Relaxed crystal structures

NbRh3B (Pm-3m), relaxed in r2SCAN:
{"group": "Pm-3m", "cell": {"a": 4.075}, "sites": [["Nb", "1a", 0, 0, 0], ["Rh", "3c", 0, 0.5, 0.5], ["B", "1b", 0.5, 0.5, 0.5]]}
